Relaxed structures from a DFT study of H2 adsorbed on Al/Ni-terminated NiAl(110) precovered with 8.5 O per nm²

They can include metastable forms and reference structures, such as a clean host or a free molecule. Learned potentials proposed many of the starting structures, and made any amorphous part.

A slab (Al32H2Ni32O8), relaxed in rev-vdW-DF2 with the first 32 atoms held:
74
Lattice="9.9787 0 0 -3.3262 9.408 0 0 0 22.5" pbc="T T F"
Ni 0 0 6
Al 2.495 0 6
Ni 4.989 0 6
Al 7.484 0 6
Al -0.832 2.352 6
Ni 1.663 2.352 6
Al 4.158 2.352 6
Ni 6.652 2.352 6
Ni -1.663 4.704 6
Al 0.832 4.704 6
Ni 3.326 4.704 6
Al 5.821 4.704 6
Al -2.495 7.056 6
Ni 0 7.056 6
Al 2.495 7.056 6
Ni 4.989 7.056 6
Al 0.832 1.176 8.037
Ni 3.326 1.176 8.037
Al 5.821 1.176 8.037
Ni 8.316 1.176 8.037
Ni 0 3.528 8.037
Al 2.495 3.528 8.037
Ni 4.989 3.528 8.037
Al 7.484 3.528 8.037
Al -0.832 5.88 8.037
Ni 1.663 5.88 8.037
Al 4.158 5.88 8.037
Ni 6.653 5.88 8.037
Ni -1.663 8.232 8.037
Al 0.832 8.232 8.037
Ni 3.326 8.232 8.037
Al 5.821 8.232 8.037
Al 2.497 0.031 10.026
Al 7.466 0.017 10.023
Al 4.129 2.34 10.026
Al 9.119 2.383 9.999
Al 0.793 4.72 9.999
Al 5.777 4.726 10.027
Al 2.473 7.067 10.023
Al 7.449 7.09 10.027
Ni 0.01 0.034 10.088
Ni 4.97 0.013 10.137
Ni 1.633 2.373 10.074
Ni 6.633 2.365 10.096
Ni 3.298 4.683 10.088
Ni 8.275 4.733 10.084
Ni -0.018 7.07 10.096
Ni 4.938 7.092 10.141
Ni 8.184 1.32 11.854
Ni 4.816 3.603 11.89
Ni -0.194 3.665 11.863
Ni 1.483 5.956 11.854
Ni 6.52 5.974 11.874
Ni 3.245 8.29 11.899
Ni -1.792 8.371 11.89
Ni 3.17 1.287 11.983
Al 5.733 1.236 12.366
Al 0.706 1.275 12.389
Al 2.36 3.613 12.388
Al 4.083 5.913 12.434
Al 0.746 8.294 12.367
Al 5.764 8.293 12.435
Al 7.374 3.59 12.465
Al -0.927 5.963 12.465
O 9.322 0.474 13.201
O 0.971 2.842 13.193
O 6.001 2.762 13.246
O 2.662 5.165 13.201
O 7.662 5.166 13.247
O -0.604 7.534 13.246
O 4.468 7.425 13.263
O 2.011 9.162 13.258
H 2.96 0.905 13.552
H 3.465 1.608 13.552

A slab (Al32H2Ni32O8), relaxed in rev-vdW-DF2 with the first 32 atoms held:
74
Lattice="9.9787 0 0 -3.3262 9.408 0 0 0 22.5" pbc="T T F"
Ni 0 0 6
Al 2.495 0 6
Ni 4.989 0 6
Al 7.484 0 6
Al -0.832 2.352 6
Ni 1.663 2.352 6
Al 4.158 2.352 6
Ni 6.652 2.352 6
Ni -1.663 4.704 6
Al 0.832 4.704 6
Ni 3.326 4.704 6
Al 5.821 4.704 6
Al -2.495 7.056 6
Ni 0 7.056 6
Al 2.495 7.056 6
Ni 4.989 7.056 6
Al 0.832 1.176 8.037
Ni 3.326 1.176 8.037
Al 5.821 1.176 8.037
Ni 8.316 1.176 8.037
Ni 0 3.528 8.037
Al 2.495 3.528 8.037
Ni 4.989 3.528 8.037
Al 7.484 3.528 8.037
Al -0.832 5.88 8.037
Ni 1.663 5.88 8.037
Al 4.158 5.88 8.037
Ni 6.653 5.88 8.037
Ni -1.663 8.232 8.037
Al 0.832 8.232 8.037
Ni 3.326 8.232 8.037
Al 5.821 8.232 8.037
Al 2.463 0.023 10.018
Al 7.453 0.022 10.018
Al 4.126 2.375 10.019
Al 9.115 2.374 10.018
Al 0.8 4.727 10.018
Al 5.789 4.726 10.018
Al 2.463 7.079 10.018
Al 7.452 7.079 10.018
Ni 4.96 0.021 10.091
Ni 9.95 0.021 10.093
Ni 1.634 2.373 10.091
Ni 6.623 2.372 10.091
Ni 3.297 4.725 10.091
Ni 8.286 4.724 10.091
Ni -0.029 7.077 10.091
Ni 4.96 7.077 10.093
Ni 3.15 1.299 11.879
Ni 8.139 1.299 11.878
Ni -0.174 3.651 11.878
Ni 4.815 3.653 11.879
Ni 1.489 6.004 11.878
Ni 6.477 6.003 11.878
Ni -1.838 8.357 11.877
Ni 3.152 8.358 11.878
Al 0.723 1.25 12.448
Al 5.713 1.252 12.447
Al 2.389 3.603 12.446
Al 7.378 3.604 12.447
Al -0.937 5.955 12.438
Al 4.052 5.958 12.448
Al 0.725 8.307 12.447
Al 5.721 8.303 12.467
O 4.313 0.477 13.227
O 9.297 0.483 13.229
O 0.988 2.829 13.226
O 5.977 2.83 13.227
O 2.651 5.182 13.226
O 7.643 5.183 13.225
O -0.675 7.531 13.226
O 4.307 7.537 13.229
H 7.101 7.365 15.196
H 6.504 7.752 15.443

A slab (Al32H2Ni32O8), relaxed in rev-vdW-DF2 with the first 32 atoms held:
74
Lattice="9.9787 0 0 -3.3262 9.408 0 0 0 22.5" pbc="T T F"
Ni 0 0 6
Al 2.495 0 6
Ni 4.989 0 6
Al 7.484 0 6
Al -0.832 2.352 6
Ni 1.663 2.352 6
Al 4.158 2.352 6
Ni 6.652 2.352 6
Ni -1.663 4.704 6
Al 0.832 4.704 6
Ni 3.326 4.704 6
Al 5.821 4.704 6
Al -2.495 7.056 6
Ni 0 7.056 6
Al 2.495 7.056 6
Ni 4.989 7.056 6
Al 0.832 1.176 8.037
Ni 3.326 1.176 8.037
Al 5.821 1.176 8.037
Ni 8.316 1.176 8.037
Ni 0 3.528 8.037
Al 2.495 3.528 8.037
Ni 4.989 3.528 8.037
Al 7.484 3.528 8.037
Al -0.832 5.88 8.037
Ni 1.663 5.88 8.037
Al 4.158 5.88 8.037
Ni 6.653 5.88 8.037
Ni -1.663 8.232 8.037
Al 0.832 8.232 8.037
Ni 3.326 8.232 8.037
Al 5.821 8.232 8.037
Al 2.463 0.023 10.018
Al 7.453 0.022 10.018
Al 4.126 2.375 10.019
Al 9.115 2.374 10.018
Al 0.8 4.727 10.018
Al 5.789 4.726 10.018
Al 2.463 7.079 10.019
Al 7.452 7.079 10.018
Ni 4.961 0.021 10.091
Ni 9.95 0.021 10.093
Ni 1.634 2.373 10.091
Ni 6.623 2.372 10.091
Ni 3.297 4.725 10.091
Ni 8.286 4.725 10.091
Ni -0.029 7.077 10.091
Ni 4.96 7.077 10.093
Ni 3.151 1.299 11.879
Ni 8.139 1.299 11.878
Ni -0.174 3.651 11.878
Ni 4.815 3.653 11.879
Ni 1.489 6.004 11.878
Ni 6.477 6.004 11.878
Ni -1.838 8.357 11.877
Ni 3.152 8.358 11.878
Al 0.724 1.25 12.448
Al 5.713 1.252 12.447
Al 2.389 3.603 12.446
Al 7.378 3.604 12.447
Al -0.937 5.955 12.438
Al 4.053 5.958 12.448
Al 0.725 8.307 12.447
Al 5.721 8.304 12.466
O 4.314 0.477 13.227
O 9.297 0.484 13.228
O 0.988 2.829 13.226
O 5.978 2.831 13.227
O 2.652 5.182 13.226
O 7.643 5.183 13.226
O -0.675 7.531 13.226
O 4.308 7.537 13.23
H 7.141 7.424 15.206
H 6.544 7.81 15.454

A slab (Al32H2Ni32O8), relaxed in rev-vdW-DF2 with the first 32 atoms held:
74
Lattice="9.9787 0 0 -3.3262 9.408 0 0 0 22.5" pbc="T T F"
Ni 0 0 6
Al 2.495 0 6
Ni 4.989 0 6
Al 7.484 0 6
Al -0.832 2.352 6
Ni 1.663 2.352 6
Al 4.158 2.352 6
Ni 6.652 2.352 6
Ni -1.663 4.704 6
Al 0.832 4.704 6
Ni 3.326 4.704 6
Al 5.821 4.704 6
Al -2.495 7.056 6
Ni 0 7.056 6
Al 2.495 7.056 6
Ni 4.989 7.056 6
Al 0.832 1.176 8.037
Ni 3.326 1.176 8.037
Al 5.821 1.176 8.037
Ni 8.316 1.176 8.037
Ni 0 3.528 8.037
Al 2.495 3.528 8.037
Ni 4.989 3.528 8.037
Al 7.484 3.528 8.037
Al -0.832 5.88 8.037
Ni 1.663 5.88 8.037
Al 4.158 5.88 8.037
Ni 6.653 5.88 8.037
Ni -1.663 8.232 8.037
Al 0.832 8.232 8.037
Ni 3.326 8.232 8.037
Al 5.821 8.232 8.037
Al 4.109 2.337 10.028
Al 9.12 2.37 10.031
Al 0.816 4.717 10.043
Al 5.812 4.712 9.975
Al -2.502 7.085 10.011
Al 2.5 7.062 10.007
Al 2.469 0.039 10.06
Al 7.463 0.007 10.057
Ni 9.958 0.026 10.136
Ni 1.614 2.382 10.121
Ni 6.668 2.369 10.067
Ni -1.659 4.72 10.113
Ni 3.304 4.71 10.055
Ni 0.006 7.038 10.062
Ni 4.955 7.082 10.069
Ni 1.624 9.405 10.153
Ni 4.907 3.563 11.793
Ni 6.571 5.955 11.796
Ni 8.234 1.262 11.921
Ni -0.113 3.593 11.911
Ni 1.633 5.965 11.876
Ni -1.764 8.273 11.917
Ni 3.13 8.293 11.957
Ni 3.413 1.161 12.091
Al 5.816 1.27 12.182
Al 0.759 8.197 12.205
Al 0.807 1.189 12.358
Al 2.486 3.576 12.355
Al -0.946 5.906 12.382
Al 5.734 8.236 12.393
Al 4.323 5.783 13.017
O 9.483 0.349 13.211
O 1.168 2.715 13.172
Al 7.114 3.749 13.178
O -0.509 7.43 13.222
O 2.729 5.105 13.253
O 4.367 7.509 13.294
O 6.919 2.026 13.367
O -1.302 4.479 13.375
O 5.702 4.769 13.511
H 2.985 0.794 13.615
H 3.65 1.356 13.679

A slab (Al32H2Ni32O8), relaxed in rev-vdW-DF2 with the first 32 atoms held:
74
Lattice="9.9787 0 0 -3.3262 9.408 0 0 0 22.5" pbc="T T F"
Ni 0 0 6
Al 2.495 0 6
Ni 4.989 0 6
Al 7.484 0 6
Al -0.832 2.352 6
Ni 1.663 2.352 6
Al 4.158 2.352 6
Ni 6.652 2.352 6
Ni -1.663 4.704 6
Al 0.832 4.704 6
Ni 3.326 4.704 6
Al 5.821 4.704 6
Al -2.495 7.056 6
Ni 0 7.056 6
Al 2.495 7.056 6
Ni 4.989 7.056 6
Al 0.832 1.176 8.037
Ni 3.326 1.176 8.037
Al 5.821 1.176 8.037
Ni 8.316 1.176 8.037
Ni 0 3.528 8.037
Al 2.495 3.528 8.037
Ni 4.989 3.528 8.037
Al 7.484 3.528 8.037
Al -0.832 5.88 8.037
Ni 1.663 5.88 8.037
Al 4.158 5.88 8.037
Ni 6.653 5.88 8.037
Ni -1.663 8.232 8.037
Al 0.832 8.232 8.037
Ni 3.326 8.232 8.037
Al 5.821 8.232 8.037
Al -0.8 2.33 10.018
Al 4.19 2.329 10.019
Al 0.863 4.682 10.018
Al 5.852 4.681 10.018
Al -2.463 7.033 10.018
Al 2.526 7.033 10.019
Al -0.8 9.386 10.018
Al 4.189 9.385 10.018
Ni 1.693 2.332 10.091
Ni 6.681 2.332 10.091
Ni -1.634 4.683 10.093
Ni 3.355 4.683 10.091
Ni 0.029 7.035 10.093
Ni 5.018 7.035 10.091
Ni -3.297 9.388 10.091
Ni 1.692 9.387 10.091
Ni 3.5 1.051 11.879
Ni 8.489 1.053 11.878
Ni 0.177 3.405 11.878
Ni 5.165 3.405 11.879
Ni 1.837 5.755 11.879
Ni 6.826 5.755 11.877
Ni -1.488 8.109 11.878
Ni 3.499 8.108 11.878
Al 0.937 1.1 12.447
Al 5.926 1.101 12.446
Al 2.602 3.452 12.447
Al 7.592 3.454 12.448
Al 4.264 5.806 12.447
Al 0.936 8.154 12.449
Al 5.926 8.157 12.438
Al -0.732 5.808 12.466
O 2.338 1.873 13.227
O 7.327 1.875 13.226
O -0.982 4.22 13.228
O 4.002 4.227 13.227
O 0.68 6.575 13.23
O 5.664 6.581 13.226
O -2.654 8.93 13.225
O 2.337 8.93 13.226
H -2.171 6.684 15.198
H -1.571 6.304 15.448

A slab (Al32H2Ni32O8), relaxed in rev-vdW-DF2 with the first 32 atoms held:
74
Lattice="9.9787 0 0 -3.3262 9.408 0 0 0 22.5" pbc="T T F"
Ni 0 0 6
Al 2.495 0 6
Ni 4.989 0 6
Al 7.484 0 6
Al -0.832 2.352 6
Ni 1.663 2.352 6
Al 4.158 2.352 6
Ni 6.652 2.352 6
Ni -1.663 4.704 6
Al 0.832 4.704 6
Ni 3.326 4.704 6
Al 5.821 4.704 6
Al -2.495 7.056 6
Ni 0 7.056 6
Al 2.495 7.056 6
Ni 4.989 7.056 6
Al 0.832 1.176 8.037
Ni 3.326 1.176 8.037
Al 5.821 1.176 8.037
Ni 8.316 1.176 8.037
Ni 0 3.528 8.037
Al 2.495 3.528 8.037
Ni 4.989 3.528 8.037
Al 7.484 3.528 8.037
Al -0.832 5.88 8.037
Ni 1.663 5.88 8.037
Al 4.158 5.88 8.037
Ni 6.653 5.88 8.037
Ni -1.663 8.232 8.037
Al 0.832 8.232 8.037
Ni 3.326 8.232 8.037
Al 5.821 8.232 8.037
Al 2.463 0.023 10.018
Al 7.453 0.023 10.018
Al 4.126 2.375 10.018
Al 9.116 2.374 10.018
Al 0.8 4.726 10.018
Al 5.789 4.727 10.019
Al 2.463 7.079 10.018
Al 7.452 7.078 10.018
Ni 4.96 0.021 10.091
Ni 9.95 0.021 10.093
Ni 1.634 2.373 10.093
Ni 6.623 2.373 10.091
Ni 3.297 4.725 10.091
Ni 8.286 4.724 10.091
Ni -0.029 7.076 10.091
Ni 4.96 7.076 10.091
Ni 3.152 1.3 11.877
Ni 8.141 1.301 11.878
Ni -0.176 3.651 11.878
Ni 4.814 3.651 11.879
Ni 1.489 6.003 11.878
Ni 6.478 6.005 11.879
Ni -1.838 8.355 11.878
Ni 3.153 8.355 11.878
Al 5.714 1.25 12.447
Al 2.387 3.602 12.448
Al 7.377 3.604 12.447
Al -0.937 5.956 12.447
Al 4.052 5.955 12.446
Al 0.726 8.307 12.439
Al 5.715 8.309 12.448
Al 0.732 1.247 12.467
O 4.314 0.475 13.226
O 9.297 0.481 13.229
O 0.982 2.835 13.229
O 5.977 2.829 13.227
O 2.651 5.181 13.226
O 7.641 5.182 13.227
O -0.673 7.534 13.226
O 4.315 7.533 13.226
H 2.078 0.272 15.197
H 1.513 0.705 15.441

A slab (Al32H2Ni32O8), relaxed in rev-vdW-DF2 with the first 32 atoms held:
74
Lattice="9.9787 0 0 -3.3262 9.408 0 0 0 22.5" pbc="T T F"
Ni 0 0 6
Al 2.495 0 6
Ni 4.989 0 6
Al 7.484 0 6
Al -0.832 2.352 6
Ni 1.663 2.352 6
Al 4.158 2.352 6
Ni 6.652 2.352 6
Ni -1.663 4.704 6
Al 0.832 4.704 6
Ni 3.326 4.704 6
Al 5.821 4.704 6
Al -2.495 7.056 6
Ni 0 7.056 6
Al 2.495 7.056 6
Ni 4.989 7.056 6
Al 0.832 1.176 8.037
Ni 3.326 1.176 8.037
Al 5.821 1.176 8.037
Ni 8.316 1.176 8.037
Ni 0 3.528 8.037
Al 2.495 3.528 8.037
Ni 4.989 3.528 8.037
Al 7.484 3.528 8.037
Al -0.832 5.88 8.037
Ni 1.663 5.88 8.037
Al 4.158 5.88 8.037
Ni 6.653 5.88 8.037
Ni -1.663 8.232 8.037
Al 0.832 8.232 8.037
Ni 3.326 8.232 8.037
Al 5.821 8.232 8.037
Al 2.464 0.023 10.017
Al 7.454 0.025 10.018
Al 4.128 2.375 10.014
Al 9.115 2.374 10.017
Al 0.798 4.727 10.019
Al 5.788 4.727 10.019
Al 2.461 7.077 10.016
Al 7.45 7.076 10.014
Ni 4.964 0.019 10.083
Ni 9.951 0.023 10.087
Ni 1.634 2.373 10.09
Ni 6.623 2.373 10.092
Ni 3.296 4.722 10.087
Ni 8.285 4.724 10.09
Ni -0.029 7.077 10.089
Ni 4.958 7.078 10.093
Ni 3.154 1.306 11.873
Ni 8.142 1.304 11.878
Ni -0.178 3.649 11.876
Ni 4.814 3.651 11.876
Ni 1.488 6.006 11.877
Ni 6.479 6.004 11.879
Ni -1.842 8.349 11.867
Ni 3.149 8.354 11.871
Al 5.717 1.255 12.436
Al 2.384 3.608 12.435
Al 7.377 3.602 12.45
Al -0.937 5.95 12.441
Al 4.054 5.955 12.445
Al 0.718 8.307 12.43
Al 5.711 8.309 12.435
Al 0.735 1.244 12.467
O 4.321 0.475 13.212
O 9.298 0.477 13.222
O 0.984 2.836 13.221
O 5.976 2.828 13.227
O 2.651 5.183 13.222
O 7.641 5.181 13.227
O -0.675 7.529 13.217
O 4.313 7.535 13.22
H 1.62 0.212 14.85
H 2.12 0.77 14.768
